Relaxed structures from a DFT study of an adlayer of N(CH3)2 on Mo(111)

They can include metastable forms and reference structures, such as a clean host or a free molecule. Learned potentials proposed many of the starting structures, and made any amorphous part.

A slab (C14H42Mo84N7), relaxed in rev-vdW-DF2 with the first 42 atoms held:
147
Lattice="11.7814 0 0 -5.8907 10.203 0 0 0 27.5" pbc="T T F"
Mo 9.257 0.486 6
Mo 1.683 1.943 6
Mo 5.891 3.401 6
Mo -1.683 4.859 6
Mo 2.525 6.316 6
Mo 6.732 7.774 6
Mo -0.841 9.231 6
Mo 6.732 0.972 6.909
Mo -0.841 2.429 6.909
Mo 3.366 3.887 6.909
Mo 7.574 5.344 6.909
Mo 0 6.802 6.909
Mo 4.208 8.26 6.909
Mo -3.366 9.717 6.909
Mo 0 0 7.818
Mo 4.208 1.458 7.818
Mo 8.415 2.915 7.818
Mo 0.842 4.373 7.818
Mo 5.049 5.83 7.818
Mo -2.525 7.288 7.818
Mo 1.683 8.745 7.818
Mo 9.257 0.486 8.727
Mo 1.683 1.943 8.727
Mo 5.891 3.401 8.727
Mo -1.683 4.859 8.727
Mo 2.525 6.316 8.727
Mo 6.732 7.774 8.727
Mo -0.841 9.231 8.727
Mo 6.732 0.972 9.636
Mo -0.841 2.429 9.636
Mo 3.366 3.887 9.636
Mo 7.574 5.344 9.636
Mo 0 6.802 9.636
Mo 4.208 8.26 9.636
Mo -3.366 9.717 9.636
Mo 0 0 10.545
Mo 4.208 1.458 10.545
Mo 8.415 2.915 10.545
Mo 0.842 4.373 10.545
Mo 5.049 5.83 10.545
Mo -2.525 7.288 10.545
Mo 1.683 8.745 10.545
Mo 9.252 0.479 11.464
Mo 1.687 1.94 11.475
Mo 5.887 3.394 11.464
Mo -1.679 4.866 11.47
Mo 2.513 6.311 11.469
Mo 6.736 7.783 11.466
Mo -0.843 9.232 11.475
Mo -0.835 2.421 12.335
Mo 6.724 0.955 12.353
Mo 3.371 3.877 12.354
Mo 7.577 5.351 12.374
Mo 0.012 6.787 12.367
Mo 4.207 8.248 12.356
Mo -3.364 9.726 12.358
Mo 4.197 1.465 13.338
Mo 8.415 2.901 13.273
Mo 0.847 4.355 13.325
Mo 5.027 5.824 13.265
Mo -2.514 7.317 13.316
Mo 1.667 8.719 13.318
Mo 5.884 10.199 13.321
Mo 9.238 0.505 14.137
Mo 1.68 1.914 14.219
Mo 5.861 3.402 14.156
Mo -1.665 4.854 14.192
Mo 2.53 6.294 14.222
Mo 6.704 7.773 14.179
Mo -0.844 9.23 14.201
Mo 7.553 5.391 14.994
Mo 6.713 0.925 15.095
Mo -0.837 2.403 15.071
Mo 3.393 3.943 15.124
Mo -0.04 6.715 15.12
Mo 4.216 8.225 15.062
Mo -3.398 9.729 15.1
Mo 8.383 2.997 15.731
Mo -2.485 7.367 15.844
Mo 1.836 8.77 15.815
Mo 5.721 10.109 15.843
Mo 4.314 1.452 15.886
Mo 0.854 4.228 15.885
Mo 5.184 5.755 15.967
H 6.659 3.463 16.709
H 8.981 0.976 17.03
N -3.382 8.905 17.142
H 0.207 9.106 17.15
N -0.386 2.897 17.184
N 2.598 4.059 17.178
N -0.713 7.204 17.212
H 6.497 8.001 17.242
N 3.823 9.197 17.159
N 6.001 1.508 17.344
H -2.139 4.052 17.381
H 7.879 5.989 17.45
H 1.183 1.528 17.46
H 1.072 5.551 17.451
H -1.622 9.937 17.495
H 3.07 2.062 17.591
C 6.713 2.742 17.588
H 1.329 7.707 17.628
H 2.698 6.126 17.747
C 0.279 8.126 17.697
C 9.077 0.165 17.77
C -4.658 8.713 17.799
C 2.082 5.222 17.872
N 5.866 5.644 17.949
H -5.198 9.683 17.936
C 0.345 1.962 18.028
H 7.735 2.544 17.987
C 3.198 3.071 18.049
C -1.505 3.366 17.984
H -2.004 5.763 18.019
H 4.555 7.392 17.97
C -2.522 9.624 18.051
H 4.265 3.267 18.217
H 2.184 10.122 18.171
C 7.262 5.7 18.325
C -1.205 6.43 18.341
C 4.073 8.312 18.303
H -0.314 1.152 18.402
H 9.672 2.528 18.368
H 6.231 3.347 18.377
H 2.871 0.308 18.488
H 9.668 0.515 18.642
C 5.881 0.989 18.723
H 7.652 4.729 18.699
H -0.423 5.813 18.825
H 3.132 8.066 18.837
H -4.544 8.342 18.838
H 0.176 8.345 18.779
H -0.351 10.166 18.798
H 0.74 2.458 18.94
H -1.17 3.925 18.881
H 1.898 5.014 18.944
H -2.193 9 18.91
H 2.705 2.999 19.04
H 4.049 5.433 19.046
H 4.733 8.803 19.049
H 7.447 6.43 19.138
H -1.613 7.1 19.126
C 5.126 5.508 19.197
H 6.85 1.051 19.255
H 5.177 1.62 19.306
H 5.449 4.611 19.771
H 5.313 6.377 19.865

A slab (C14H42Mo84N7), relaxed in rev-vdW-DF2 with the first 42 atoms held:
147
Lattice="11.7814 0 0 -5.8907 10.203 0 0 0 27.5" pbc="T T F"
Mo 9.257 0.486 6
Mo 1.683 1.943 6
Mo 5.891 3.401 6
Mo -1.683 4.859 6
Mo 2.525 6.316 6
Mo 6.732 7.774 6
Mo -0.841 9.231 6
Mo 6.732 0.972 6.909
Mo -0.841 2.429 6.909
Mo 3.366 3.887 6.909
Mo 7.574 5.344 6.909
Mo 0 6.802 6.909
Mo 4.208 8.26 6.909
Mo -3.366 9.717 6.909
Mo 0 0 7.818
Mo 4.208 1.458 7.818
Mo 8.415 2.915 7.818
Mo 0.842 4.373 7.818
Mo 5.049 5.83 7.818
Mo -2.525 7.288 7.818
Mo 1.683 8.745 7.818
Mo 9.257 0.486 8.727
Mo 1.683 1.943 8.727
Mo 5.891 3.401 8.727
Mo -1.683 4.859 8.727
Mo 2.525 6.316 8.727
Mo 6.732 7.774 8.727
Mo -0.841 9.231 8.727
Mo 6.732 0.972 9.636
Mo -0.841 2.429 9.636
Mo 3.366 3.887 9.636
Mo 7.574 5.344 9.636
Mo 0 6.802 9.636
Mo 4.208 8.26 9.636
Mo -3.366 9.717 9.636
Mo 0 0 10.545
Mo 4.208 1.458 10.545
Mo 8.415 2.915 10.545
Mo 0.842 4.373 10.545
Mo 5.049 5.83 10.545
Mo -2.525 7.288 10.545
Mo 1.683 8.745 10.545
Mo 9.266 0.481 11.46
Mo 1.676 1.954 11.471
Mo 5.886 3.396 11.466
Mo -1.682 4.869 11.462
Mo 2.516 6.303 11.467
Mo 6.733 7.78 11.47
Mo -0.848 9.232 11.46
Mo -0.844 2.435 12.346
Mo -3.368 9.724 12.34
Mo 6.732 0.966 12.378
Mo 3.362 3.886 12.383
Mo 7.569 5.336 12.377
Mo -0.004 6.804 12.356
Mo 4.201 8.256 12.386
Mo 8.426 2.9 13.242
Mo 1.665 8.728 13.238
Mo 0.01 0.018 13.299
Mo 4.197 1.446 13.278
Mo 0.817 4.377 13.316
Mo 5.035 5.815 13.261
Mo -2.517 7.305 13.297
Mo 9.256 0.501 14.188
Mo 1.702 1.924 14.191
Mo 5.879 3.367 14.209
Mo -1.706 4.815 14.176
Mo 2.51 6.323 14.223
Mo 6.723 7.757 14.173
Mo -0.831 9.227 14.202
Mo 6.749 0.954 15.041
Mo 7.561 5.303 15.001
Mo 4.189 8.237 15.017
Mo -0.927 2.425 15.115
Mo 3.38 3.869 15.059
Mo -0.002 6.809 15.114
Mo -3.35 9.718 15.072
Mo -0.006 0.016 15.815
Mo 0.754 4.409 15.804
Mo -2.619 7.267 15.791
Mo 4.174 1.488 15.929
Mo 5.122 5.897 15.908
Mo 1.746 8.862 15.907
Mo 8.335 2.919 15.96
H 2.64 3.886 17
N -0.461 1.655 17.122
N -3.062 8.947 17.104
H -2.055 5.38 17.171
N -0.006 5.912 17.166
H 4.562 9.874 17.297
H -0.991 8.553 17.367
H 6.644 8.866 17.476
H 1.53 2.175 17.624
H 7.745 6.894 17.557
H 4.466 0.007 17.676
H 4.278 4.281 17.7
H 1.987 6.317 17.727
C 10.494 0.706 17.825
H 9.421 0.949 17.829
N 3.741 2.237 17.829
H 5.974 2.911 17.802
C 3.395 3.625 17.828
N 5.816 6.093 17.825
C -1.8 9.172 17.795
C 0.498 2.386 17.94
H 0.31 3.489 17.884
C -1.282 5.789 17.858
N 1.956 9.102 17.899
N 8.074 2.993 17.974
C -4.203 9.261 17.952
H 6.382 0.383 18.125
H 7.733 5.195 18.063
H 3.718 7.982 18.061
H 1.62 0.14 18.15
C 0.997 6.203 18.189
C 7.219 6.158 18.197
H -1.602 6.75 18.309
C 6.749 3.007 18.569
H -1.717 3.109 18.671
H 2.851 3.952 18.738
H -1.209 5.087 18.708
H 0.751 7.137 18.72
C 2.986 8.488 18.704
C 1.133 9.941 18.737
H 10.881 0.502 18.838
H 3.925 6.062 18.788
H 1.027 5.387 18.945
H -4.152 8.751 18.937
H -1.894 8.967 18.88
H 0.397 2.143 19.016
C 9.041 3.09 19.049
C 4.992 6.119 19.024
H 6.584 3.938 19.141
C 3.831 1.805 19.224
H 7.358 6.494 19.245
H 4.375 0.866 19.349
H 6.639 2.183 19.295
H 3.512 9.24 19.324
H 7.656 0.388 19.375
H 2.576 7.75 19.423
H 0.499 9.342 19.429
H 5.16 7.051 19.602
H 2.822 1.675 19.672
H 8.942 2.234 19.75
H 8.87 4.006 19.652
H 5.224 5.272 19.703
H 4.354 2.563 19.837

A slab (C14H42Mo84N7), relaxed in rev-vdW-DF2 with the first 42 atoms held:
147
Lattice="11.7814 0 0 -5.8907 10.203 0 0 0 27.5" pbc="T T F"
Mo 9.257 0.486 6
Mo 1.683 1.943 6
Mo 5.891 3.401 6
Mo -1.683 4.859 6
Mo 2.525 6.316 6
Mo 6.732 7.774 6
Mo -0.841 9.231 6
Mo 6.732 0.972 6.909
Mo -0.841 2.429 6.909
Mo 3.366 3.887 6.909
Mo 7.574 5.344 6.909
Mo 0 6.802 6.909
Mo 4.208 8.26 6.909
Mo -3.366 9.717 6.909
Mo 0 0 7.818
Mo 4.208 1.458 7.818
Mo 8.415 2.915 7.818
Mo 0.842 4.373 7.818
Mo 5.049 5.83 7.818
Mo -2.525 7.288 7.818
Mo 1.683 8.745 7.818
Mo 9.257 0.486 8.727
Mo 1.683 1.943 8.727
Mo 5.891 3.401 8.727
Mo -1.683 4.859 8.727
Mo 2.525 6.316 8.727
Mo 6.732 7.774 8.727
Mo -0.841 9.231 8.727
Mo 6.732 0.972 9.636
Mo -0.841 2.429 9.636
Mo 3.366 3.887 9.636
Mo 7.574 5.344 9.636
Mo 0 6.802 9.636
Mo 4.208 8.26 9.636
Mo -3.366 9.717 9.636
Mo 0 0 10.545
Mo 4.208 1.458 10.545
Mo 8.415 2.915 10.545
Mo 0.842 4.373 10.545
Mo 5.049 5.83 10.545
Mo -2.525 7.288 10.545
Mo 1.683 8.745 10.545
Mo 9.257 0.477 11.469
Mo 1.689 1.943 11.473
Mo 5.886 3.397 11.467
Mo -1.682 4.865 11.469
Mo 2.514 6.308 11.47
Mo 6.732 7.782 11.463
Mo -0.84 9.232 11.472
Mo -0.839 2.423 12.332
Mo 6.729 0.949 12.357
Mo 3.372 3.884 12.361
Mo 7.575 5.348 12.373
Mo 0.011 6.79 12.368
Mo 4.209 8.245 12.352
Mo -3.36 9.723 12.351
Mo 4.204 1.472 13.334
Mo 8.409 2.893 13.275
Mo 0.844 4.359 13.323
Mo 5.023 5.828 13.277
Mo -2.517 7.312 13.308
Mo 1.676 8.715 13.311
Mo 5.885 10.196 13.313
Mo 9.244 0.48 14.167
Mo 1.689 1.929 14.194
Mo 5.856 3.404 14.166
Mo -1.672 4.857 14.193
Mo 2.533 6.307 14.236
Mo 6.692 7.76 14.172
Mo -0.852 9.234 14.2
Mo 7.554 5.386 14.997
Mo 6.725 0.893 15.113
Mo -0.845 2.413 15.053
Mo 3.377 3.959 15.145
Mo -0.055 6.71 15.123
Mo 4.218 8.246 15.096
Mo -3.387 9.729 15.083
Mo 8.393 2.997 15.726
Mo -2.525 7.375 15.838
Mo 1.755 8.734 15.829
Mo 5.865 10.159 15.784
Mo 4.32 1.464 15.88
Mo 0.846 4.204 15.883
Mo 5.178 5.757 15.981
H 6.685 3.425 16.734
N -3.484 8.903 17.15
H 9.472 0.759 17.158
N -0.356 2.819 17.179
N 2.579 4.015 17.241
N -0.781 7.168 17.198
N 3.496 8.85 17.163
H 0.143 9.069 17.177
H 1.228 1.441 17.35
N 6.027 1.454 17.324
H 6.387 7.988 17.265
H 3.056 1.98 17.515
H -2.147 3.897 17.468
H 1.079 5.525 17.458
H 7.869 6.101 17.494
H -1.727 9.938 17.525
C 6.779 2.664 17.578
H 3.613 6.844 17.727
H 1.225 7.661 17.707
C 0.189 8.092 17.729
H 7.82 2.421 17.903
H -1.992 5.624 17.918
N 5.883 5.6 17.942
C -4.737 8.649 17.852
C 3.49 10.128 17.875
C 0.434 1.894 17.976
C 3.25 2.975 17.995
C -1.455 3.237 18.033
H 4.331 3.157 18.064
C 1.829 4.933 18.075
H -5.266 9.595 18.104
C -2.616 9.594 18.078
C 3.659 7.836 18.192
C 7.273 5.671 18.322
C -1.274 6.35 18.297
H 8.441 0.054 18.449
H -0.197 1.109 18.425
H 9.77 2.369 18.433
H 6.361 3.237 18.424
H 2.781 0.26 18.555
H 7.718 4.681 18.562
H 2.4 5.741 18.555
H 4.304 10.16 18.626
C 5.902 0.92 18.696
H 4.632 7.936 18.703
H 0.911 2.394 18.843
H -0.475 5.798 18.826
H -4.558 8.179 18.838
H 0.029 8.319 18.802
H -0.438 10.142 18.767
H -1.108 3.808 18.918
H 1.284 4.394 18.873
H -2.279 8.935 18.908
H 2.868 2.856 19.029
H 4.073 5.21 18.992
H 2.872 7.915 18.976
H -1.779 6.981 19.057
H 6.889 0.869 19.195
C 5.138 5.363 19.169
H 7.427 6.295 19.227
H 5.289 1.613 19.311
H 5.509 4.466 19.712
H 5.252 6.21 19.879

A slab (C14H42Mo84N7), relaxed in rev-vdW-DF2 with the first 42 atoms held:
147
Lattice="11.7814 0 0 -5.8907 10.203 0 0 0 27.5" pbc="T T F"
Mo 9.257 0.486 6
Mo 1.683 1.943 6
Mo 5.891 3.401 6
Mo -1.683 4.859 6
Mo 2.525 6.316 6
Mo 6.732 7.774 6
Mo -0.841 9.231 6
Mo 6.732 0.972 6.909
Mo -0.841 2.429 6.909
Mo 3.366 3.887 6.909
Mo 7.574 5.344 6.909
Mo 0 6.802 6.909
Mo 4.208 8.26 6.909
Mo -3.366 9.717 6.909
Mo 0 0 7.818
Mo 4.208 1.458 7.818
Mo 8.415 2.915 7.818
Mo 0.842 4.373 7.818
Mo 5.049 5.83 7.818
Mo -2.525 7.288 7.818
Mo 1.683 8.745 7.818
Mo 9.257 0.486 8.727
Mo 1.683 1.943 8.727
Mo 5.891 3.401 8.727
Mo -1.683 4.859 8.727
Mo 2.525 6.316 8.727
Mo 6.732 7.774 8.727
Mo -0.841 9.231 8.727
Mo 6.732 0.972 9.636
Mo -0.841 2.429 9.636
Mo 3.366 3.887 9.636
Mo 7.574 5.344 9.636
Mo 0 6.802 9.636
Mo 4.208 8.26 9.636
Mo -3.366 9.717 9.636
Mo 0 0 10.545
Mo 4.208 1.458 10.545
Mo 8.415 2.915 10.545
Mo 0.842 4.373 10.545
Mo 5.049 5.83 10.545
Mo -2.525 7.288 10.545
Mo 1.683 8.745 10.545
Mo 9.251 0.498 11.471
Mo 1.677 1.94 11.464
Mo 5.887 3.409 11.473
Mo -1.69 4.847 11.473
Mo 2.53 6.313 11.466
Mo 6.73 7.768 11.469
Mo -0.838 9.232 11.466
Mo -0.853 2.42 12.345
Mo 4.21 8.255 12.346
Mo 6.724 0.986 12.352
Mo 3.367 3.877 12.362
Mo 7.575 5.335 12.359
Mo 0 6.784 12.385
Mo -3.361 9.72 12.371
Mo 4.208 1.479 13.289
Mo 8.383 2.918 13.341
Mo 0.844 4.336 13.293
Mo 5.058 5.819 13.325
Mo -2.543 7.275 13.283
Mo 1.694 8.769 13.279
Mo 5.878 10.201 13.303
Mo 2.543 6.322 14.147
Mo 9.263 0.509 14.188
Mo 1.7 1.959 14.2
Mo 5.837 3.369 14.205
Mo -1.723 4.832 14.195
Mo 6.756 7.747 14.179
Mo -0.847 9.249 14.184
Mo 0.035 6.762 14.986
Mo -3.356 9.733 15.031
Mo 6.632 0.973 15.115
Mo -0.874 2.424 15.05
Mo 7.581 5.367 15.147
Mo 4.228 8.256 15.062
Mo 3.313 3.88 15.154
Mo 0.853 4.363 15.83
Mo 5.005 5.847 15.788
Mo 1.726 8.796 15.767
Mo 5.922 10.111 15.818
Mo 8.329 2.998 15.885
Mo -2.37 7.295 15.882
Mo 4.083 1.274 16.053
H 5.442 3.44 17.003
H 2.702 6.763 16.99
N 7.134 0.209 17.119
N -0.308 2.95 17.078
H 1.085 1.396 17.231
N 7.306 4.477 17.231
N 2.535 4.657 17.213
N 5.043 8.554 17.175
H 8.948 1.22 17.305
H 6.844 7.432 17.255
H -1.716 4.444 17.39
H 0.602 8.359 17.381
C 5.965 4.127 17.69
N -1.569 7.032 17.727
H 3.166 9.356 17.663
H 11.169 0.984 17.811
C 0.18 1.775 17.755
C 2.781 5.987 17.771
C 7.985 1.117 17.86
C -1.339 3.547 17.895
H 5.333 5.039 17.87
H 0.117 5.788 17.861
C 6.08 7.848 17.932
C 0.562 9.397 17.886
H -0.523 9.55 17.945
H 7.515 2.116 17.991
H -3.078 8.464 17.993
N 3.833 0.972 18.1
H 2.498 2.743 18.066
H 9.608 2.847 18.097
H -2.91 5.513 18.225
C 4.042 8.934 18.168
H 3.783 6.039 18.254
H 1.951 0.032 18.363
C 2.543 3.78 18.382
H 5.758 1.73 18.504
C 7.932 5.016 18.451
C -0.524 6.42 18.5
H 5.638 7.036 18.547
H 2.067 6.222 18.585
C -2.362 7.874 18.593
H 6 3.678 18.698
H 6.572 8.529 18.657
H 0.453 1.971 18.809
H 3.715 8.068 18.773
C 2.729 0.543 18.941
H 8.229 0.77 18.884
H -0.958 3.823 18.899
H 7.263 5.75 18.934
H 1.022 9.261 18.881
H 4.434 9.684 18.888
C 4.856 1.425 19.028
H 3.466 3.924 18.978
H 0.116 7.174 18.999
H 1.693 4.022 19.055
H -1.724 8.588 19.139
H 8.091 4.207 19.196
H -0.939 5.796 19.32
H -2.935 7.297 19.351
H 2.275 1.403 19.474
H 4.5 2.273 19.648
H 5.133 0.618 19.741
H -2.817 10.067 19.743

A slab (C16H48Mo84N8), relaxed in rev-vdW-DF2 with the first 42 atoms held:
156
Lattice="11.7814 0 0 -5.8907 10.203 0 0 0 27.5" pbc="T T F"
Mo 9.257 0.486 6
Mo 1.683 1.943 6
Mo 5.891 3.401 6
Mo -1.683 4.859 6
Mo 2.525 6.316 6
Mo 6.732 7.774 6
Mo -0.841 9.231 6
Mo 6.732 0.972 6.909
Mo -0.841 2.429 6.909
Mo 3.366 3.887 6.909
Mo 7.574 5.344 6.909
Mo 0 6.802 6.909
Mo 4.208 8.26 6.909
Mo -3.366 9.717 6.909
Mo 0 0 7.818
Mo 4.208 1.458 7.818
Mo 8.415 2.915 7.818
Mo 0.842 4.373 7.818
Mo 5.049 5.83 7.818
Mo -2.525 7.288 7.818
Mo 1.683 8.745 7.818
Mo 9.257 0.486 8.727
Mo 1.683 1.943 8.727
Mo 5.891 3.401 8.727
Mo -1.683 4.859 8.727
Mo 2.525 6.316 8.727
Mo 6.732 7.774 8.727
Mo -0.841 9.231 8.727
Mo 6.732 0.972 9.636
Mo -0.841 2.429 9.636
Mo 3.366 3.887 9.636
Mo 7.574 5.344 9.636
Mo 0 6.802 9.636
Mo 4.208 8.26 9.636
Mo -3.366 9.717 9.636
Mo 0 0 10.545
Mo 4.208 1.458 10.545
Mo 8.415 2.915 10.545
Mo 0.842 4.373 10.545
Mo 5.049 5.83 10.545
Mo -2.525 7.288 10.545
Mo 1.683 8.745 10.545
Mo 9.254 0.49 11.47
Mo 1.681 1.95 11.461
Mo 5.893 3.397 11.464
Mo -1.682 4.875 11.465
Mo 2.518 6.31 11.472
Mo 6.735 7.773 11.459
Mo -0.842 9.223 11.469
Mo -3.357 9.722 12.343
Mo 6.734 0.968 12.382
Mo -0.844 2.46 12.359
Mo 3.357 3.872 12.383
Mo 7.6 5.338 12.354
Mo -0.001 6.796 12.367
Mo 4.184 8.249 12.359
Mo 0.005 0.035 13.244
Mo 4.199 1.437 13.269
Mo 8.431 2.93 13.273
Mo 0.812 4.372 13.296
Mo 5.062 5.801 13.267
Mo -2.527 7.295 13.306
Mo 1.638 8.733 13.303
Mo 6.713 7.762 14.107
Mo 9.236 0.514 14.174
Mo 1.683 1.931 14.205
Mo 5.914 3.372 14.177
Mo -1.681 4.858 14.238
Mo 2.442 6.286 14.188
Mo -0.851 9.246 14.218
Mo 4.163 8.21 14.927
Mo 3.329 3.822 15.02
Mo 6.731 0.984 15.075
Mo -0.851 2.483 15.148
Mo 7.541 5.323 15.115
Mo -0.023 6.756 15.138
Mo -3.341 9.738 15.107
Mo 5.798 10.155 15.714
Mo 5.022 5.859 15.757
Mo -2.569 7.368 15.822
Mo 8.425 2.927 15.945
Mo 1.859 8.807 15.945
Mo 4.287 1.519 16.01
Mo 0.931 4.416 16.029
H 6.211 8.332 16.793
H 4.287 9.961 17.004
N -0.366 1.544 17.064
H 4.568 4.506 17.103
N 6.597 5.378 17.145
N -0.916 7.157 17.109
N -3.538 8.827 17.133
H 5.861 3.375 17.337
H 2.692 6.177 17.289
H -2.182 5.494 17.402
H 0.069 8.983 17.381
H 4.516 7.353 17.507
C 10.412 0.699 17.64
H 9.411 1.141 17.631
H 1.678 1.234 17.574
C 5.632 4.411 17.593
C -4.908 8.792 17.575
N 2.851 8.628 17.814
C 0.789 1.783 17.92
H 1.072 2.832 17.874
C -0.081 8.011 17.911
H -5.218 9.789 17.919
N 8.619 3.041 17.959
H 2.961 3.261 18.049
C -1.457 6.116 17.963
H -1.783 9.457 18.043
N 4.348 1.661 18.078
H -1.18 3.62 18.143
N 1.312 4.79 18.061
H -3.872 6.749 18.053
H 0.876 7.521 18.096
H 6.809 2.025 18.193
C 2.387 5.728 18.242
H -0.653 5.454 18.273
C 7.233 5.942 18.33
C 4.032 7.957 18.306
C -2.799 9.222 18.315
H 6.727 8.177 18.474
H 10.697 0.347 18.642
H 5.41 4.533 18.663
H 3.262 5.246 18.722
H 4.788 8.66 18.685
H 1.5 9.996 18.683
H 5.742 0.232 18.792
C 7.59 2.483 18.803
C 3.497 2.619 18.754
C 9.76 3.346 18.777
H 7.824 5.166 18.837
H -3.252 10.11 18.785
H 2.074 6.528 18.936
H -1.933 6.55 18.862
H -0.526 8.239 18.898
H 0.568 1.522 18.971
H 6.477 6.314 19.049
C 2.274 9.286 18.976
H -2.817 8.414 19.078
C 5.029 0.968 19.158
H 3.816 7.288 19.16
H 2.756 2.098 19.396
H 10.051 2.466 19.392
C 0.931 4.441 19.433
H 8.012 1.71 19.474
H 7.127 3.248 19.464
H 4.085 3.252 19.45
H 0.169 3.667 19.507
H -2.23 4.163 19.499
H 3.034 9.859 19.542
H 1.842 8.56 19.703
H 4.308 0.449 19.823
H 5.559 1.681 19.815
H 1.817 4.096 20.002
H 0.56 5.341 19.965

A slab (C16H48Mo84N8), relaxed in rev-vdW-DF2 with the first 42 atoms held:
156
Lattice="11.7814 0 0 -5.8907 10.203 0 0 0 27.5" pbc="T T F"
Mo 9.257 0.486 6
Mo 1.683 1.943 6
Mo 5.891 3.401 6
Mo -1.683 4.859 6
Mo 2.525 6.316 6
Mo 6.732 7.774 6
Mo -0.841 9.231 6
Mo 6.732 0.972 6.909
Mo -0.841 2.429 6.909
Mo 3.366 3.887 6.909
Mo 7.574 5.344 6.909
Mo 0 6.802 6.909
Mo 4.208 8.26 6.909
Mo -3.366 9.717 6.909
Mo 0 0 7.818
Mo 4.208 1.458 7.818
Mo 8.415 2.915 7.818
Mo 0.842 4.373 7.818
Mo 5.049 5.83 7.818
Mo -2.525 7.288 7.818
Mo 1.683 8.745 7.818
Mo 9.257 0.486 8.727
Mo 1.683 1.943 8.727
Mo 5.891 3.401 8.727
Mo -1.683 4.859 8.727
Mo 2.525 6.316 8.727
Mo 6.732 7.774 8.727
Mo -0.841 9.231 8.727
Mo 6.732 0.972 9.636
Mo -0.841 2.429 9.636
Mo 3.366 3.887 9.636
Mo 7.574 5.344 9.636
Mo 0 6.802 9.636
Mo 4.208 8.26 9.636
Mo -3.366 9.717 9.636
Mo 0 0 10.545
Mo 4.208 1.458 10.545
Mo 8.415 2.915 10.545
Mo 0.842 4.373 10.545
Mo 5.049 5.83 10.545
Mo -2.525 7.288 10.545
Mo 1.683 8.745 10.545
Mo 9.254 0.49 11.47
Mo 1.681 1.95 11.461
Mo 5.893 3.397 11.464
Mo -1.682 4.875 11.465
Mo 2.518 6.31 11.472
Mo 6.735 7.773 11.459
Mo -0.842 9.223 11.469
Mo -3.357 9.722 12.343
Mo 6.734 0.968 12.382
Mo -0.844 2.461 12.359
Mo 3.357 3.872 12.383
Mo 7.6 5.338 12.355
Mo -0.001 6.796 12.367
Mo 4.183 8.249 12.358
Mo 0.005 0.035 13.244
Mo 4.199 1.437 13.269
Mo 8.431 2.93 13.274
Mo 0.812 4.372 13.296
Mo 5.062 5.801 13.266
Mo -2.527 7.295 13.306
Mo 1.638 8.733 13.303
Mo 6.713 7.761 14.107
Mo 9.236 0.514 14.174
Mo 1.683 1.931 14.205
Mo 5.914 3.372 14.177
Mo -1.681 4.858 14.238
Mo 2.441 6.285 14.189
Mo -0.852 9.245 14.217
Mo 4.163 8.21 14.926
Mo 3.33 3.822 15.021
Mo 6.73 0.984 15.073
Mo -0.851 2.483 15.149
Mo 7.541 5.323 15.115
Mo -0.024 6.755 15.139
Mo -3.341 9.737 15.107
Mo 5.799 10.155 15.713
Mo 5.022 5.86 15.756
Mo -2.571 7.369 15.823
Mo 8.425 2.928 15.944
Mo 1.86 8.807 15.945
Mo 4.286 1.519 16.009
Mo 0.929 4.414 16.033
H 6.208 8.332 16.791
H 4.288 9.957 17.007
N -0.367 1.542 17.063
H 4.561 4.516 17.107
N 6.596 5.375 17.146
N -0.919 7.155 17.11
N -3.541 8.826 17.134
H 5.847 3.378 17.342
H 2.679 6.178 17.296
H -2.173 5.486 17.411
H 0.066 8.984 17.375
H 4.512 7.346 17.509
C 10.412 0.696 17.642
H 9.41 1.138 17.633
H 1.678 1.231 17.569
C 5.626 4.416 17.596
C -4.911 8.791 17.574
N 2.851 8.626 17.815
C 0.79 1.779 17.918
H 1.072 2.828 17.873
C -0.082 8.012 17.908
H -5.221 9.785 17.923
N 8.625 3.045 17.956
C -1.456 6.116 17.97
H -3.871 6.748 18.049
H -1.786 9.456 18.046
N 4.348 1.661 18.076
H 2.958 3.259 18.051
H -1.175 3.624 18.148
N 1.306 4.784 18.067
H 0.876 7.523 18.09
H 6.813 2.028 18.179
C 2.377 5.726 18.249
H -0.646 5.464 18.289
C 7.235 5.94 18.328
C 4.029 7.951 18.307
C -2.802 9.221 18.317
H 6.722 8.17 18.47
H 10.697 0.346 18.644
H 5.405 4.542 18.666
H 3.255 5.247 18.727
H 4.788 8.654 18.685
H 1.503 9.998 18.681
H 5.747 0.234 18.781
C 7.592 2.486 18.794
C 3.497 2.617 18.755
C 9.763 3.346 18.778
H 7.827 5.165 18.836
H -3.255 10.109 18.788
H 2.062 6.525 18.944
H -1.937 6.554 18.864
H -0.524 8.242 18.896
H 0.572 1.516 18.969
H 6.481 6.313 19.048
C 2.274 9.285 18.976
H -2.821 8.412 19.08
C 5.034 0.968 19.152
H 3.811 7.285 19.161
H 2.758 2.094 19.397
H 10.053 2.464 19.39
C 0.931 4.429 19.44
H 8.01 1.71 19.465
H 7.127 3.249 19.455
H 4.085 3.25 19.45
H 0.173 3.651 19.514
H -2.229 4.16 19.503
H 3.035 9.856 19.543
H 1.838 8.56 19.701
H 4.316 0.446 19.817
H 5.564 1.682 19.808
H 1.819 4.088 20.006
H 0.556 5.326 19.975
